Relaxed structures from a DFT study of a vacancy of As next to interstitial H in InGaAs2 (P-4m2); In and Ga in alternate (001) planes (the real alloy is mostly random)

They can include metastable forms, forms that only their symmetry keeps from distorting, and reference structures, such as a clean host or a free molecule. Many lattices were held, and may come from another functional. Learned potentials proposed many of the starting structures, and made any amorphous part.

A supercell with the defect (31 As, 16 Ga, 1 H and 16 In atoms), relaxed in r2SCAN:
64
Lattice="8.306 -8.306 0 8.306 8.306 0 0 0 11.8449" pbc="T T T"
As 8.328 -6.26 1.623
As 4.164 -2.12 1.568
As 8.296 -2.121 1.566
As 12.439 -2.057 1.626
As 12.437 2.046 1.623
As 4.147 2.065 1.578
As 8.312 2.065 1.577
As 8.325 6.249 1.628
Ga 6.23 2.477 2.755
Ga 6.231 -2.23 2.919
Ga 2.126 -2.059 2.975
Ga 10.333 -2.06 2.974
Ga 14.534 -2.019 2.966
Ga 2.097 2.05 3.011
Ga 10.361 2.049 3.01
Ga 14.535 2.007 2.968
H 6.232 -0.994 3.892
As 6.23 -4.256 4.308
As 10.375 -4.154 4.324
As 10.393 4.152 4.324
As 2.343 -0.007 4.387
As 10.112 -0.008 4.387
As 14.534 -0.011 4.379
As 6.23 4.244 4.39
In 4.7 0.068 5.845
In 7.755 0.068 5.845
In 4.169 -4.144 5.925
In 8.292 -4.147 5.923
In 0.127 0.009 5.896
In 12.329 0.01 5.895
In 12.418 -4.152 5.96
In 8.35 4.154 5.957
As 8.319 -6.235 7.511
As 12.443 -2.052 7.516
As 4.199 -2.023 7.465
As 8.259 -2.024 7.463
As 4.164 2.06 7.518
As 8.294 2.061 7.517
As 12.445 2.072 7.51
As 8.321 6.253 7.516
Ga 2.111 -2.06 8.849
Ga 10.346 -2.06 8.847
Ga 6.23 -2.143 8.873
Ga 14.535 -2.066 8.872
Ga 14.535 2.044 8.864
Ga 2.089 2.057 8.871
Ga 6.23 2.12 8.885
Ga 10.369 2.058 8.871
As 10.367 -4.16 10.215
As 2.095 -0.01 10.249
As 6.23 -0.015 10.199
As 10.365 -0.009 10.248
As 10.399 4.146 10.217
As 6.229 -4.207 10.254
As 14.536 -0.012 10.253
As 6.229 4.178 10.265
In 8.317 -4.193 11.84
In 12.435 -4.102 11.833
In 0.014 0 11.84
In 4.196 -0.039 11.827
In 8.265 -0.039 11.826
In 12.445 0 11.84
In 12.45 4.114 11.842
In 8.329 4.205 11.833

A supercell with the defect (31 As, 16 Ga, 1 H and 16 In atoms), relaxed in HSE06:
64
Lattice="8.306 -8.306 0 8.306 8.306 0 0 0 11.8449" pbc="T T T"
As 8.329 -6.262 1.621
As 4.161 -2.124 1.558
As 8.298 -2.124 1.557
As 12.439 -2.057 1.623
As 12.436 2.044 1.62
As 4.144 2.064 1.572
As 8.316 2.064 1.572
As 8.325 6.249 1.624
Ga 6.23 2.485 2.744
Ga 6.23 -2.224 2.91
Ga 2.126 -2.055 2.974
Ga 10.332 -2.054 2.973
Ga 14.535 -2.021 2.966
Ga 2.097 2.049 3.014
Ga 10.363 2.049 3.015
Ga 14.535 2.007 2.967
H 6.23 -0.98 3.872
As 6.229 -4.251 4.308
As 10.372 -4.15 4.326
As 10.393 4.156 4.327
As 2.348 -0.006 4.396
As 10.108 -0.006 4.397
As 14.534 -0.01 4.383
As 6.23 4.243 4.395
In 4.171 -4.145 5.922
In 8.289 -4.148 5.92
In 0.128 0.008 5.895
In 12.329 0.008 5.895
In 4.697 0.069 5.865
In 7.758 0.068 5.864
In 12.414 -4.153 5.956
In 8.352 4.152 5.957
As 8.32 -6.235 7.505
As 12.444 -2.054 7.51
As 4.2 -2.028 7.466
As 8.259 -2.03 7.464
As 4.165 2.067 7.521
As 8.295 2.066 7.521
As 12.445 2.072 7.505
As 8.321 6.252 7.51
Ga 2.109 -2.062 8.848
Ga 10.349 -2.062 8.847
Ga 6.23 -2.145 8.878
Ga 14.536 -2.067 8.873
Ga 14.535 2.044 8.862
Ga 2.087 2.059 8.873
Ga 6.23 2.119 8.89
Ga 10.372 2.059 8.873
As 10.368 -4.159 10.221
As 6.23 -0.016 10.206
As 10.397 4.147 10.221
As 6.229 -4.21 10.259
As 2.093 -0.009 10.251
As 10.366 -0.009 10.25
As 14.536 -0.011 10.255
As 6.229 4.179 10.272
In 8.317 -4.2 11.839
In 12.435 -4.103 11.834
In 0.013 -0.002 11.84
In 4.192 -0.042 11.825
In 8.268 -0.042 11.825
In 12.447 -0.002 11.839
In 12.448 4.107 11.839
In 8.33 4.203 11.834

A supercell with the defect (31 As, 16 Ga, 1 H and 16 In atoms), relaxed in PBEsol:
64
Lattice="8.306 -8.306 0 8.306 8.306 0 0 0 11.8449" pbc="T T T"
In 8.313 -4.184 0.001
In 12.453 4.123 0.001
As 8.327 -6.256 1.62
As 4.168 -2.111 1.575
As 8.29 -2.112 1.575
As 12.443 -2.056 1.623
As 12.438 2.05 1.62
As 4.145 2.067 1.572
As 8.313 2.066 1.574
As 8.322 6.25 1.624
Ga 6.229 2.46 2.774
Ga 6.229 -2.216 2.94
Ga 2.121 -2.058 2.97
Ga 10.338 -2.058 2.969
Ga 14.535 -2.025 2.966
Ga 2.098 2.05 3.006
Ga 10.362 2.05 3.006
Ga 14.535 2.004 2.963
H 6.23 -0.987 3.95
As 6.229 -4.259 4.307
As 10.372 -4.152 4.321
As 10.393 4.154 4.322
As 2.341 -0.007 4.385
As 10.119 -0.007 4.386
As 14.535 -0.011 4.379
As 6.229 4.246 4.398
In 4.695 0.066 5.83
In 7.766 0.066 5.831
In 4.17 -4.145 5.922
In 8.29 -4.147 5.921
In 0.126 0.011 5.897
In 12.334 0.014 5.898
In 12.413 -4.154 5.957
In 8.351 4.151 5.957
As 8.32 -6.233 7.511
As 12.445 -2.052 7.512
As 4.2 -2.019 7.458
As 8.258 -2.02 7.457
As 4.161 2.052 7.511
As 8.298 2.053 7.511
As 12.445 2.075 7.513
As 8.32 6.253 7.512
Ga 2.108 -2.063 8.844
Ga 10.35 -2.062 8.843
Ga 6.23 -2.148 8.871
Ga 14.535 -2.071 8.872
Ga 14.536 2.042 8.865
Ga 2.088 2.056 8.873
Ga 6.229 2.11 8.875
Ga 10.371 2.056 8.875
As 10.362 -4.159 10.217
As 2.094 -0.014 10.247
As 6.23 -0.019 10.194
As 10.364 -0.013 10.247
As 10.401 4.147 10.219
As 6.23 -4.209 10.256
As 14.536 -0.014 10.252
As 6.229 4.169 10.259
In 12.438 -4.101 11.829
In 0.014 0.001 11.839
In 4.195 -0.037 11.824
In 8.264 -0.037 11.825
In 12.446 0.001 11.839
In 8.326 4.204 11.832

A supercell with the defect (31 As, 16 Ga, 1 H and 16 In atoms), relaxed in RPBE:
64
Lattice="8.306 -8.306 0 8.306 8.306 0 0 0 11.8449" pbc="T T T"
In 12.44 -4.12 0.004
In 8.326 4.186 0.003
As 8.326 -6.256 1.616
As 4.166 -2.114 1.573
As 8.292 -2.114 1.573
As 12.444 -2.063 1.629
As 4.155 2.047 1.6
As 8.305 2.047 1.599
As 12.439 2.051 1.616
As 8.321 6.242 1.628
Ga 6.229 -2.209 2.937
Ga 6.23 2.364 2.864
Ga 2.119 -2.061 2.971
Ga 10.339 -2.061 2.971
Ga 14.536 -2.047 2.973
Ga 2.091 2.046 3.005
Ga 10.368 2.047 3.005
Ga 14.536 2.003 2.96
H 6.228 -0.962 3.919
As 6.229 -4.254 4.309
As 10.373 -4.155 4.321
As 10.389 4.151 4.321
As 2.339 -0.009 4.385
As 10.121 -0.009 4.384
As 14.536 -0.018 4.376
As 6.229 4.224 4.414
In 4.711 0.098 5.769
In 7.752 0.098 5.771
In 4.166 -4.128 5.924
In 8.291 -4.128 5.925
In 0.125 0.024 5.894
In 12.335 0.024 5.894
In 12.408 -4.155 5.97
In 8.354 4.151 5.972
As 4.201 -1.982 7.433
As 8.258 -1.983 7.434
As 8.319 -6.222 7.511
As 12.448 -2.044 7.513
As 4.157 2.04 7.507
As 8.302 2.04 7.51
As 12.446 2.084 7.51
As 8.317 6.263 7.514
Ga 2.113 -2.054 8.833
Ga 10.347 -2.055 8.834
Ga 6.229 -2.135 8.852
Ga 14.535 2.044 8.862
Ga 2.085 2.051 8.875
Ga 6.228 2.109 8.873
Ga 10.375 2.051 8.875
Ga 6.229 6.228 8.879
As 6.23 -4.198 10.242
As 10.371 -4.158 10.211
As 6.229 -0.018 10.192
As 10.394 4.148 10.21
As 2.093 -0.015 10.251
As 10.366 -0.016 10.251
As 14.535 -0.014 10.25
As 6.23 4.161 10.269
In 8.315 -4.185 11.835
In 0.01 -0.005 11.841
In 4.196 -0.036 11.826
In 8.262 -0.036 11.826
In 12.449 -0.004 11.842
In 12.45 4.121 11.835
